Relaxed structures from a DFT study of SiFI3 adsorbed on Ni-terminated δ-Ni2Si(100) (axes b < a < c)

They can include metastable forms and reference structures, such as a clean host or a free molecule. Learned potentials proposed many of the starting structures, and made any amorphous part.

A slab (FI3Ni48Si25), relaxed in rev-vdW-DF2 with the first 32 atoms held:
77
Lattice="10.2355 0 0 -0.551 10.2207 0 0 0 25" pbc="T T F"
Ni 0.311 1.679 6
Ni 7.85 4.234 6
Ni 5.154 6.789 6
Ni 2.457 9.344 6
Ni 4.737 0.949 6.646
Ni 2.041 3.504 6.646
Ni 9.58 6.059 6.646
Ni 6.883 8.614 6.646
Si 9.008 0.055 6.872
Si 6.311 2.61 6.872
Si 3.615 5.165 6.872
Si 0.918 7.72 6.872
Si 2.542 1.332 7.232
Si -0.155 3.887 7.232
Si 7.384 6.443 7.232
Si 4.687 8.998 7.232
Ni 8.507 2.226 7.459
Ni 5.81 4.782 7.459
Ni 3.114 7.337 7.459
Ni 0.417 9.892 7.459
Ni 6.777 0.401 8.104
Ni 4.081 2.956 8.104
Ni 1.384 5.511 8.104
Ni 8.923 8.067 8.104
Ni 0.762 2.154 8.508
Ni 8.3 4.709 8.508
Ni 5.604 7.264 8.508
Ni 2.907 9.819 8.508
Ni 9.268 0.329 9.154
Ni 6.571 2.884 9.154
Ni 3.874 5.439 9.154
Ni 1.178 7.994 9.154
Si 5.007 1.219 9.317
Si 2.296 3.783 9.303
Si 9.837 6.337 9.339
Si 7.145 8.89 9.351
Si 6.05 5.032 9.729
Si 8.721 2.472 9.802
Si 3.342 7.571 9.785
Si 0.648 10.139 9.79
Ni 2.799 1.6 9.889
Ni 0.065 4.129 9.914
Ni 7.623 6.692 9.919
Ni 4.922 9.236 9.922
Ni 7.206 0.826 10.537
Ni 9.336 8.512 10.53
Ni 1.77 5.947 10.567
Ni 4.583 3.45 10.659
Ni 5.207 6.749 11.04
Ni 2.495 9.39 11.044
Ni 0.333 1.709 11.054
Ni 7.769 4.273 11.091
Ni 4.724 0.933 11.533
Ni 2.011 3.473 11.518
Ni 9.561 6 11.569
Ni 6.847 8.584 11.581
Si 3.556 5.08 12.104
Si 2.502 1.294 12.171
Ni 8.468 2.2 12.228
Si 6.228 2.569 12.246
Si -0.165 3.858 12.245
Si 7.379 6.421 12.223
Ni 3.101 7.309 12.177
Si 0.848 7.633 12.214
Ni 0.379 9.845 12.227
Si 4.667 8.981 12.254
Si 8.378 10.198 12.305
Ni 5.771 4.796 12.615
Ni 6.721 0.375 12.89
Ni 8.889 8.011 12.884
Ni 3.986 2.87 12.978
Ni 1.384 5.46 12.966
I 5.861 5.734 15.049
I 3.812 2.273 15.435
I 1.595 5.721 15.474
Si 3.816 4.679 16.134
F 3.919 4.819 17.734

A slab (FI3Ni48Si25), relaxed in rev-vdW-DF2 with the first 32 atoms held:
77
Lattice="10.2355 0 0 -0.551 10.2207 0 0 0 25" pbc="T T F"
Ni 0.311 1.679 6
Ni 7.85 4.234 6
Ni 5.154 6.789 6
Ni 2.457 9.344 6
Ni 4.737 0.949 6.646
Ni 2.041 3.504 6.646
Ni 9.58 6.059 6.646
Ni 6.883 8.614 6.646
Si 9.008 0.055 6.872
Si 6.311 2.61 6.872
Si 3.615 5.165 6.872
Si 0.918 7.72 6.872
Si 2.542 1.332 7.232
Si -0.155 3.887 7.232
Si 7.384 6.443 7.232
Si 4.687 8.998 7.232
Ni 8.507 2.226 7.459
Ni 5.81 4.782 7.459
Ni 3.114 7.337 7.459
Ni 0.417 9.892 7.459
Ni 6.777 0.401 8.104
Ni 4.081 2.956 8.104
Ni 1.384 5.511 8.104
Ni 8.923 8.067 8.104
Ni 0.762 2.154 8.508
Ni 8.3 4.709 8.508
Ni 5.604 7.264 8.508
Ni 2.907 9.819 8.508
Ni 9.268 0.329 9.154
Ni 6.571 2.884 9.154
Ni 3.874 5.439 9.154
Ni 1.178 7.994 9.154
Si 5.002 1.218 9.33
Si 2.301 3.778 9.31
Si 9.834 6.338 9.33
Si 7.141 8.887 9.344
Si 8.732 2.465 9.789
Si 6.034 5.015 9.79
Si 3.335 7.572 9.789
Si 0.643 10.13 9.789
Ni 2.779 1.58 9.9
Ni 0.08 4.138 9.9
Ni 7.615 6.688 9.925
Ni 4.92 9.241 9.925
Ni 7.203 0.839 10.534
Ni 9.337 8.516 10.534
Ni 4.499 3.377 10.582
Ni 1.781 5.952 10.582
Ni 0.345 1.715 11.041
Ni 7.892 4.273 11.049
Ni 5.19 6.828 11.04
Ni 2.493 9.388 11.049
Ni 2.023 3.486 11.532
Ni 4.712 0.929 11.558
Ni 9.562 6.033 11.558
Ni 6.859 8.589 11.573
Si 2.522 1.329 12.211
Ni 8.48 2.199 12.236
Si 6.241 2.535 12.233
Si -0.157 3.868 12.211
Ni 5.795 4.758 12.219
Si 3.554 5.101 12.168
Ni 3.091 7.321 12.219
Si 0.847 7.646 12.232
Ni 0.391 9.863 12.236
Si 7.374 6.427 12.257
Si 4.672 8.987 12.257
Si 8.387 10.202 12.261
Ni 6.741 0.364 12.892
Ni 8.888 8.028 12.891
Ni 4.033 2.933 12.971
Ni 1.364 5.463 12.971
I 0.317 1.686 15.35
I 4.231 2.856 15.478
I 1.278 5.656 15.478
Si 1.883 3.337 16.259
F 1.905 3.361 17.864

A slab (FI3Ni48Si25), relaxed in rev-vdW-DF2 with the first 32 atoms held:
77
Lattice="10.2355 0 0 -0.551 10.2207 0 0 0 25" pbc="T T F"
Ni 0.311 1.679 6
Ni 7.85 4.234 6
Ni 5.154 6.789 6
Ni 2.457 9.344 6
Ni 4.737 0.949 6.646
Ni 2.041 3.504 6.646
Ni 9.58 6.059 6.646
Ni 6.883 8.614 6.646
Si 9.008 0.055 6.872
Si 6.311 2.61 6.872
Si 3.615 5.165 6.872
Si 0.918 7.72 6.872
Si 2.542 1.332 7.232
Si -0.155 3.887 7.232
Si 7.384 6.443 7.232
Si 4.687 8.998 7.232
Ni 8.507 2.226 7.459
Ni 5.81 4.782 7.459
Ni 3.114 7.337 7.459
Ni 0.417 9.892 7.459
Ni 6.777 0.401 8.104
Ni 4.081 2.956 8.104
Ni 1.384 5.511 8.104
Ni 8.923 8.067 8.104
Ni 0.762 2.154 8.508
Ni 8.3 4.709 8.508
Ni 5.604 7.264 8.508
Ni 2.907 9.819 8.508
Ni 9.268 0.329 9.154
Ni 6.571 2.884 9.154
Ni 3.874 5.439 9.154
Ni 1.178 7.994 9.154
Si 4.996 1.222 9.35
Si 2.304 3.773 9.33
Si 9.839 6.333 9.314
Si 7.137 8.892 9.328
Si 8.731 2.466 9.789
Si 6.037 5.018 9.789
Si 3.337 7.571 9.786
Si 0.639 10.127 9.786
Ni 2.776 1.578 9.926
Ni 0.081 4.133 9.905
Ni 7.616 6.691 9.904
Ni 4.92 9.245 9.926
Ni 7.19 0.852 10.536
Ni 4.508 3.393 10.536
Ni 1.797 5.933 10.579
Ni 9.321 8.502 10.578
Ni 0.347 1.723 11.045
Ni 5.196 6.827 11.045
Ni 2.5 9.39 11.033
Ni 7.886 4.272 11.051
Ni 9.556 6.034 11.537
Ni 4.718 0.929 11.584
Ni 2.017 3.486 11.558
Ni 6.866 8.59 11.556
Ni 8.479 2.201 12.232
Si -0.171 3.878 12.221
Ni 5.787 4.752 12.231
Si 3.552 5.098 12.215
Si 7.375 6.426 12.218
Ni 3.095 7.318 12.207
Si 0.851 7.649 12.163
Ni 0.399 9.872 12.208
Si 8.393 10.209 12.215
Si 2.526 1.324 12.254
Si 6.241 2.536 12.304
Si 4.68 8.982 12.254
Ni 6.748 0.354 12.896
Ni 4.035 2.925 12.896
Ni 1.349 5.481 12.967
Ni 8.894 8.029 12.964
I 1.438 5.302 15.484
I 8.711 8.104 15.479
I 2.393 9.282 15.595
Si 0.788 7.584 16.298
F 0.714 7.507 17.899

A slab (FI3Ni48Si25), relaxed in rev-vdW-DF2 with the first 32 atoms held:
77
Lattice="10.2355 0 0 -0.551 10.2207 0 0 0 25" pbc="T T F"
Ni 0.311 1.679 6
Ni 7.85 4.234 6
Ni 5.154 6.789 6
Ni 2.457 9.344 6
Ni 4.737 0.949 6.646
Ni 2.041 3.504 6.646
Ni 9.58 6.059 6.646
Ni 6.883 8.614 6.646
Si 9.008 0.055 6.872
Si 6.311 2.61 6.872
Si 3.615 5.165 6.872
Si 0.918 7.72 6.872
Si 2.542 1.332 7.232
Si -0.155 3.887 7.232
Si 7.384 6.443 7.232
Si 4.687 8.998 7.232
Ni 8.507 2.226 7.459
Ni 5.81 4.782 7.459
Ni 3.114 7.337 7.459
Ni 0.417 9.892 7.459
Ni 6.777 0.401 8.104
Ni 4.081 2.956 8.104
Ni 1.384 5.511 8.104
Ni 8.923 8.067 8.104
Ni 0.762 2.154 8.508
Ni 8.3 4.709 8.508
Ni 5.604 7.264 8.508
Ni 2.907 9.819 8.508
Ni 9.268 0.329 9.154
Ni 6.571 2.884 9.154
Ni 3.874 5.439 9.154
Ni 1.178 7.994 9.154
Si 4.995 1.226 9.338
Si 9.85 6.329 9.316
Si 7.139 8.893 9.303
Si 2.303 3.78 9.35
Si 0.656 10.143 9.73
Si 8.735 2.46 9.786
Si 6.041 5.028 9.79
Si 3.328 7.582 9.801
Ni 2.781 1.582 9.919
Ni 0.08 4.125 9.922
Ni 7.641 6.711 9.888
Ni 4.908 9.24 9.913
Ni 4.493 3.401 10.531
Ni 1.812 5.936 10.537
Ni 7.163 0.837 10.568
Ni 9.424 8.56 10.659
Ni 0.364 1.64 11.039
Ni 7.888 4.279 11.045
Ni 5.176 6.819 11.054
Ni 2.377 9.383 11.09
Ni 9.566 6.044 11.532
Ni 6.853 8.582 11.517
Ni 4.718 0.89 11.568
Ni 2.005 3.474 11.581
Si 8.397 10.189 12.104
Si 2.538 1.31 12.223
Ni 8.494 2.198 12.178
Si 6.242 2.522 12.214
Ni 5.772 4.735 12.227
Si 7.344 6.404 12.171
Ni 3.075 7.309 12.227
Si 0.836 7.68 12.244
Si 4.677 8.968 12.243
Si -0.176 3.871 12.253
Si 3.536 5.088 12.305
Ni 0.377 9.907 12.612
Ni 4.047 2.9 12.885
Ni 1.328 5.485 12.89
Ni 6.776 0.348 12.966
Ni 8.828 7.979 12.978
I 1.019 0.627 15.045
I 8.667 7.378 15.438
I 6.984 0.597 15.474
Si 8.661 9.787 16.134
F 8.764 9.927 17.733

A slab (FI3Ni48Si25), relaxed in rev-vdW-DF2 with the first 32 atoms held:
77
Lattice="10.2355 0 0 -0.551 10.2207 0 0 0 25" pbc="T T F"
Ni 0.311 1.679 6
Ni 7.85 4.234 6
Ni 5.154 6.789 6
Ni 2.457 9.344 6
Ni 4.737 0.949 6.646
Ni 2.041 3.504 6.646
Ni 9.58 6.059 6.646
Ni 6.883 8.614 6.646
Si 9.008 0.055 6.872
Si 6.311 2.61 6.872
Si 3.615 5.165 6.872
Si 0.918 7.72 6.872
Si 2.542 1.332 7.232
Si -0.155 3.887 7.232
Si 7.384 6.443 7.232
Si 4.687 8.998 7.232
Ni 8.507 2.226 7.459
Ni 5.81 4.782 7.459
Ni 3.114 7.337 7.459
Ni 0.417 9.892 7.459
Ni 6.777 0.401 8.104
Ni 4.081 2.956 8.104
Ni 1.384 5.511 8.104
Ni 8.923 8.067 8.104
Ni 0.762 2.154 8.508
Ni 8.3 4.709 8.508
Ni 5.604 7.264 8.508
Ni 2.907 9.819 8.508
Ni 9.268 0.329 9.154
Ni 6.571 2.884 9.154
Ni 3.874 5.439 9.154
Ni 1.178 7.994 9.154
Si 5.001 1.217 9.328
Si 2.3 3.778 9.314
Si 9.833 6.337 9.328
Si 7.141 8.886 9.348
Si 8.734 2.464 9.788
Si 6.033 5.017 9.786
Si 3.337 7.572 9.786
Si 0.642 10.132 9.788
Ni 2.778 1.578 9.904
Ni 0.078 4.137 9.904
Ni 7.615 6.689 9.93
Ni 4.921 9.242 9.93
Ni 7.206 0.838 10.535
Ni 9.336 8.518 10.535
Ni 4.494 3.38 10.577
Ni 1.785 5.947 10.577
Ni 0.349 1.718 11.05
Ni 7.89 4.271 11.045
Ni 5.198 6.835 11.039
Ni 2.492 9.386 11.045
Ni 2.018 3.481 11.536
Ni 4.713 0.928 11.555
Ni 9.56 6.034 11.555
Ni 6.866 8.596 11.583
Si 2.525 1.322 12.218
Ni 8.484 2.197 12.23
Si 6.249 2.544 12.204
Si -0.164 3.87 12.219
Ni 5.791 4.765 12.21
Si 3.549 5.095 12.169
Ni 3.098 7.317 12.21
Si 0.856 7.655 12.203
Ni 0.389 9.868 12.23
Si 7.374 6.429 12.262
Si 4.674 8.987 12.262
Si 8.387 10.201 12.301
Ni 6.732 0.374 12.893
Ni 8.899 8.02 12.893
Ni 4.047 2.92 12.962
Ni 1.35 5.476 12.962
I 4.16 2.741 15.468
I 1.17 5.583 15.468
F 4.471 6.06 15.655
Si 3.462 5.001 16.304
I 3.623 5.173 18.744
